Relaxed structures: P6/mmm NdGa2(10-12) on F-43m GaSb(100)

2 cells of NdGa2(10-12) on 4 of GaSb(100), with [1-210] along [01-1]; the film is strained by +2.1% and +1.7% in the plane and −1.3% along its normal. The learned potential PET-MAD placed the film on the substrate, for up to three pairs of terminations. DFT then relaxed up to 6 Å on each side of the interface, with the rest of the substrate held and the rest of the film rigid, and the same atoms of each slab alone.

The interface (60 Ga, 14 Nd and 32 Sb atoms), relaxed in r2SCAN+rVV10:
106
Lattice="0 8.6404 0 -8.6404 0 0 0 0 50.4" pbc="T T F"
Ga -8.632 -0.001 7.605
Ga -4.312 4.32 7.605
Sb -6.141 0 7.721
Sb -2.484 0.003 7.725
Sb -6.805 4.323 7.725
Sb -1.821 4.32 7.721
Ga -6.482 2.159 9.328
Ga -2.161 2.16 9.331
Ga -6.481 6.48 9.331
Ga -2.162 6.48 9.328
Sb -4.321 2.171 10.902
Sb 0 2.151 10.902
Sb -4.32 6.472 10.902
Sb -0.001 6.491 10.902
Ga -4.32 0 12.421
Ga 0 0 12.421
Ga -4.32 4.32 12.421
Ga 0 4.32 12.421
Sb -6.48 0 13.948
Sb -2.16 0 13.948
Sb -6.48 4.32 13.948
Sb -2.16 4.32 13.948
Ga -6.48 2.16 15.476
Ga -2.16 2.16 15.476
Ga -6.48 6.48 15.476
Ga -2.16 6.48 15.476
Sb -4.32 2.16 17.003
Sb 0 2.16 17.003
Sb -4.32 6.48 17.003
Sb 0 6.48 17.003
Ga -4.32 0 18.53
Ga 0 0 18.53
Ga -4.32 4.32 18.53
Ga 0 4.32 18.53
Sb -6.48 0 20.058
Sb -2.16 0 20.058
Sb -6.48 4.32 20.058
Sb -2.16 4.32 20.058
Ga -6.48 2.16 21.585
Ga -2.16 2.16 21.585
Ga -6.48 6.48 21.585
Ga -2.16 6.48 21.585
Sb -4.32 2.16 23.113
Sb 0 2.16 23.113
Sb -4.32 6.48 23.113
Sb 0 6.48 23.113
Ga -4.32 0 24.64
Ga 0 0 24.64
Ga -4.32 4.32 24.64
Ga 0 4.32 24.64
Sb -2.154 0.003 26.154
Sb -6.473 4.315 26.19
Sb -2.154 4.323 26.154
Sb -6.473 8.634 26.191
Ga -6.429 2.154 27.731
Ga -2.327 2.163 27.689
Ga -6.431 6.473 27.732
Ga -2.331 6.483 27.69
Sb -0.05 2.144 29.196
Sb -0.053 6.465 29.197
Sb -4.362 2.138 29.372
Sb -4.366 6.458 29.375
Ga -8.117 4.303 30.681
Ga -8.118 8.623 30.682
Nd -2.523 4.3 30.871
Nd -2.525 8.62 30.872
Ga -5.793 4.3 31.558
Ga -5.796 8.618 31.562
Ga -4.817 2.138 32.358
Ga -4.819 6.458 32.365
Nd -7.952 2.14 32.725
Nd -7.952 6.46 32.725
Ga -2.457 2.14 33.162
Ga -2.456 6.46 33.161
Ga -1.483 4.3 33.972
Ga -1.483 8.62 33.972
Nd -4.631 4.297 34.532
Nd -4.631 8.621 34.532
Ga -7.892 4.298 35.126
Ga -7.891 8.619 35.126
Ga -6.857 2.138 35.798
Ga -6.857 6.458 35.798
Nd -1.423 2.14 36.322
Nd -1.423 6.46 36.322
Ga -4.669 2.14 36.932
Ga -4.669 6.46 36.932
Ga -3.6 4.3 37.54
Ga -3.6 8.62 37.54
Nd -6.909 4.296 38.205
Nd -6.909 8.616 38.205
Ga -1.447 4.304 38.863
Ga -1.447 8.624 38.863
Ga -0.485 2.143 39.724
Ga -0.485 6.463 39.724
Nd -3.7 2.138 39.991
Nd -3.7 6.458 39.991
Ga -6.773 2.143 40.611
Ga -6.773 6.464 40.611
Ga -5.652 4.303 41.205
Ga -5.652 8.624 41.205
Nd -0.222 4.303 42.032
Nd -0.222 8.623 42.032
Ga -3.308 4.306 42.183
Ga -3.308 8.626 42.183
Ga -2.133 2.145 42.713
Ga -2.133 6.465 42.713

The strained slab of P6/mmm NdGa2(10-12) alone (28 Ga and 14 Nd atoms), relaxed in r2SCAN+rVV10:
42
Lattice="0 8.6404 0 -8.6404 0 0 0 0 25.6" pbc="T T F"
Nd -2.631 4.301 7.021
Nd -2.631 8.621 7.021
Ga -5.972 4.3 7.603
Ga -5.972 8.621 7.603
Ga -4.661 2.14 7.76
Ga -4.661 6.461 7.762
Nd -7.862 2.141 8.632
Nd -7.861 6.46 8.632
Ga -2.469 2.141 9.166
Ga -2.47 6.461 9.168
Ga -1.367 4.301 9.831
Ga -1.368 8.621 9.833
Nd -4.599 4.301 10.494
Nd -4.598 8.621 10.494
Ga -7.809 4.301 11.008
Ga -7.808 8.621 11.007
Ga -6.813 2.14 11.731
Ga -6.814 6.46 11.731
Nd -1.39 2.142 12.279
Nd -1.39 6.462 12.279
Ga -4.636 2.142 12.889
Ga -4.636 6.462 12.889
Ga -3.567 4.302 13.497
Ga -3.567 8.622 13.497
Nd -6.876 4.298 14.162
Nd -6.876 8.618 14.162
Ga -1.414 4.306 14.82
Ga -1.414 8.626 14.82
Ga -0.452 2.145 15.681
Ga -0.452 6.465 15.681
Nd -3.667 2.14 15.948
Nd -3.667 6.46 15.948
Ga -6.74 2.146 16.568
Ga -6.74 6.466 16.568
Ga -5.62 4.306 17.162
Ga -5.62 8.626 17.162
Nd -0.189 4.305 17.989
Nd -0.189 8.625 17.989
Ga -3.276 4.308 18.14
Ga -3.276 8.628 18.14
Ga -2.1 2.147 18.67
Ga -2.1 6.468 18.67

The interface (60 Ga, 14 Nd and 32 Sb atoms), relaxed in r2SCAN+rVV10:
106
Lattice="0 8.6404 0 -8.6404 0 0 0 0 50.4" pbc="T T F"
Ga -8.632 -0.001 7.533
Ga -4.312 4.32 7.533
Sb -6.141 0 7.649
Sb -1.821 4.32 7.649
Sb -2.484 0.003 7.653
Sb -6.805 4.323 7.653
Ga -6.482 2.159 9.256
Ga -2.161 2.16 9.258
Ga -6.481 6.48 9.258
Ga -2.162 6.48 9.256
Sb -4.321 2.171 10.829
Sb 0 2.151 10.83
Sb -4.32 6.472 10.83
Sb -0.001 6.491 10.829
Ga -4.32 0 12.349
Ga 0 0 12.349
Ga -4.32 4.32 12.349
Ga 0 4.32 12.349
Sb -6.48 0 13.876
Sb -2.16 0 13.876
Sb -6.48 4.32 13.876
Sb -2.16 4.32 13.876
Ga -6.48 2.16 15.403
Ga -2.16 2.16 15.403
Ga -6.48 6.48 15.403
Ga -2.16 6.48 15.403
Sb -4.32 2.16 16.931
Sb 0 2.16 16.931
Sb -4.32 6.48 16.931
Sb 0 6.48 16.931
Ga -4.32 0 18.458
Ga 0 0 18.458
Ga -4.32 4.32 18.458
Ga 0 4.32 18.458
Sb -6.48 0 19.986
Sb -2.16 0 19.986
Sb -6.48 4.32 19.986
Sb -2.16 4.32 19.986
Ga -6.48 2.16 21.513
Ga -2.16 2.16 21.513
Ga -6.48 6.48 21.513
Ga -2.16 6.48 21.513
Sb -4.32 2.16 23.041
Sb 0 2.16 23.041
Sb -4.32 6.48 23.041
Sb 0 6.48 23.041
Ga -4.32 0 24.568
Ga 0 0 24.568
Ga -4.32 4.32 24.568
Ga 0 4.32 24.568
Sb -6.491 0.035 26.098
Sb -2.15 0.035 26.097
Sb -6.478 4.245 26.105
Sb -2.163 4.245 26.105
Ga -6.505 6.453 27.518
Ga -2.138 6.453 27.517
Ga -6.319 2.138 27.751
Ga -2.321 2.138 27.751
Sb -4.321 6.671 29.005
Sb -0.002 6.531 29.066
Ga -4.32 1.939 29.157
Sb 0 2.226 29.19
Sb -4.317 4.277 30.528
Ga -0.001 8.624 30.718
Ga -4.321 0.04 30.784
Ga -8.637 4.536 30.787
Nd -6.495 2.249 31.838
Nd -2.147 2.248 31.84
Ga -6.482 7.897 31.776
Ga -2.16 7.897 31.776
Ga -6.524 5.491 32.51
Ga -2.12 5.49 32.509
Ga -4.323 4.438 33.353
Ga -0.003 4.422 33.367
Nd -4.321 7.522 33.819
Nd -0.001 7.564 33.844
Ga -0.001 2.142 34.295
Ga -4.322 2.164 34.333
Ga -6.48 1.039 34.843
Ga -2.163 1.039 34.843
Nd -6.46 4.276 35.589
Nd -2.187 4.276 35.59
Ga -6.481 7.566 36.174
Ga -2.16 7.566 36.174
Ga -4.321 6.497 36.782
Ga -0.001 6.497 36.782
Nd -4.321 1.103 37.392
Nd -0.001 1.103 37.392
Ga -4.328 4.366 38.086
Ga -0.007 4.366 38.086
Ga -6.488 3.318 38.736
Ga -2.168 3.318 38.736
Nd -6.48 6.543 39.225
Nd -2.16 6.543 39.225
Ga -6.489 1.148 39.949
Ga -2.168 1.148 39.949
Ga -4.329 0.048 40.598
Ga -0.008 0.048 40.598
Nd -4.327 3.293 41.198
Nd -0.007 3.293 41.198
Ga -4.329 6.515 41.99
Ga -0.009 6.515 41.99
Ga -6.488 5.212 42.182
Ga -2.167 5.212 42.182
Nd -6.494 8.544 42.774
Nd -2.174 8.544 42.774

The strained slab of P6/mmm NdGa2(10-12) alone (28 Ga and 14 Nd atoms), relaxed in r2SCAN+rVV10:
42
Lattice="0 8.6404 0 -8.6404 0 0 0 0 25.6" pbc="T T F"
Ga -4.324 0.47 6.968
Ga -0.004 0.47 6.968
Ga -6.484 7.904 7.567
Ga -2.164 7.905 7.567
Nd -6.484 2.302 7.793
Nd -2.164 2.302 7.793
Ga -6.485 5.511 8.476
Ga -2.164 5.511 8.476
Ga -4.325 4.414 9.084
Ga -0.004 4.414 9.085
Nd -4.324 7.494 9.698
Nd -0.004 7.494 9.698
Ga -4.325 2.154 10.139
Ga -0.005 2.154 10.139
Ga -6.485 1.126 10.883
Ga -2.165 1.126 10.883
Nd -6.485 4.286 11.505
Nd -2.166 4.286 11.505
Ga -6.484 7.576 12.072
Ga -2.164 7.576 12.072
Ga -4.324 6.507 12.681
Ga -0.004 6.507 12.681
Nd -4.324 1.113 13.29
Nd -0.004 1.113 13.29
Ga -4.331 4.377 13.985
Ga -0.011 4.377 13.985
Ga -6.492 3.328 14.634
Ga -2.171 3.328 14.634
Nd -6.483 6.553 15.123
Nd -2.163 6.553 15.123
Ga -6.492 1.158 15.847
Ga -2.171 1.158 15.847
Ga -4.332 0.058 16.497
Ga -0.011 0.058 16.497
Nd -4.33 3.304 17.096
Nd -0.01 3.304 17.096
Ga -4.332 6.525 17.889
Ga -0.012 6.525 17.889
Ga -6.491 5.222 18.08
Ga -2.171 5.222 18.08
Nd -6.497 8.554 18.672
Nd -2.177 8.554 18.672

The interface (60 Ga, 14 Nd and 32 Sb atoms), relaxed in r2SCAN+rVV10:
106
Lattice="0 8.6404 0 -8.6404 0 0 0 0 50.4" pbc="T T F"
Sb -2.249 0.001 6.638
Sb -6.569 4.321 6.638
Ga -2.153 1.584 8.626
Ga -6.476 2.728 8.623
Ga -6.473 5.904 8.626
Ga -2.156 7.048 8.623
Sb -8.637 2.159 10.046
Sb -4.316 2.17 10.042
Sb -8.636 6.491 10.042
Sb -4.317 6.479 10.046
Ga -8.618 0.004 11.598
Ga -4.343 0.006 11.587
Ga -4.298 4.324 11.598
Ga -0.023 4.326 11.587
Sb -6.48 0 13.127
Sb -2.16 0 13.127
Sb -6.48 4.32 13.127
Sb -2.16 4.32 13.127
Ga -6.48 2.16 14.654
Ga -2.16 2.16 14.654
Ga -6.48 6.48 14.654
Ga -2.16 6.48 14.654
Sb -4.32 2.16 16.181
Sb 0 2.16 16.181
Sb -4.32 6.48 16.181
Sb 0 6.48 16.181
Ga -4.32 0 17.709
Ga 0 0 17.709
Ga -4.32 4.32 17.709
Ga 0 4.32 17.709
Sb -6.48 0 19.236
Sb -2.16 0 19.236
Sb -6.48 4.32 19.236
Sb -2.16 4.32 19.236
Ga -6.48 2.16 20.764
Ga -2.16 2.16 20.764
Ga -6.48 6.48 20.764
Ga -2.16 6.48 20.764
Sb -4.32 2.16 22.291
Sb 0 2.16 22.291
Sb -4.32 6.48 22.291
Sb 0 6.48 22.291
Ga -4.32 0 23.819
Ga 0 0 23.819
Ga -4.32 4.32 23.819
Ga 0 4.32 23.819
Sb -6.48 0 25.346
Sb -2.16 0 25.346
Sb -6.48 4.32 25.346
Sb -2.16 4.32 25.346
Ga -6.479 2.14 26.925
Ga -2.156 2.185 26.921
Ga -6.465 6.538 26.872
Ga -2.15 6.46 26.891
Sb -8.613 6.524 28.401
Sb -4.32 6.504 28.41
Sb -8.638 2 28.489
Sb -4.316 1.997 28.49
Ga -5.186 4.346 29.739
Ga -7.746 4.356 29.708
Sb -2.122 4.306 30.419
Sb -6.439 0.083 30.499
Ga -3.959 7.538 30.883
Ga -0.277 7.551 30.881
Nd -4.21 1.98 31.682
Nd -0.014 1.988 31.678
Ga -8.566 5.189 32.187
Ga -4.305 5.182 32.195
Ga -6.435 4.107 33.048
Ga -2.112 4.109 33.165
Nd -2.113 7.239 33.318
Nd -6.425 7.27 33.348
Ga -6.429 1.835 34.014
Ga -2.108 1.78 34.033
Ga -8.586 0.788 34.7
Ga -4.272 0.789 34.704
Nd -8.573 4.027 35.286
Nd -4.29 4.027 35.284
Ga -8.586 7.28 35.89
Ga -4.271 7.279 35.892
Ga -6.429 6.208 36.475
Ga -2.108 6.205 36.476
Nd -6.431 0.806 37.091
Nd -2.111 0.806 37.091
Ga -6.43 4.053 37.701
Ga -2.11 4.053 37.701
Ga -8.591 2.983 38.309
Ga -4.27 2.983 38.309
Nd -8.586 6.293 38.974
Nd -4.266 6.293 38.974
Ga -8.595 0.831 39.632
Ga -4.274 0.831 39.632
Ga -6.433 8.509 40.493
Ga -2.113 8.509 40.493
Nd -6.429 3.083 40.761
Nd -2.108 3.083 40.761
Ga -6.434 6.157 41.38
Ga -2.114 6.157 41.38
Ga -8.594 5.036 41.974
Ga -4.274 5.036 41.974
Nd -8.594 8.246 42.801
Nd -4.273 8.246 42.801
Ga -8.596 2.692 42.953
Ga -4.276 2.692 42.953
Ga -6.436 1.517 43.483
Ga -2.116 1.517 43.483
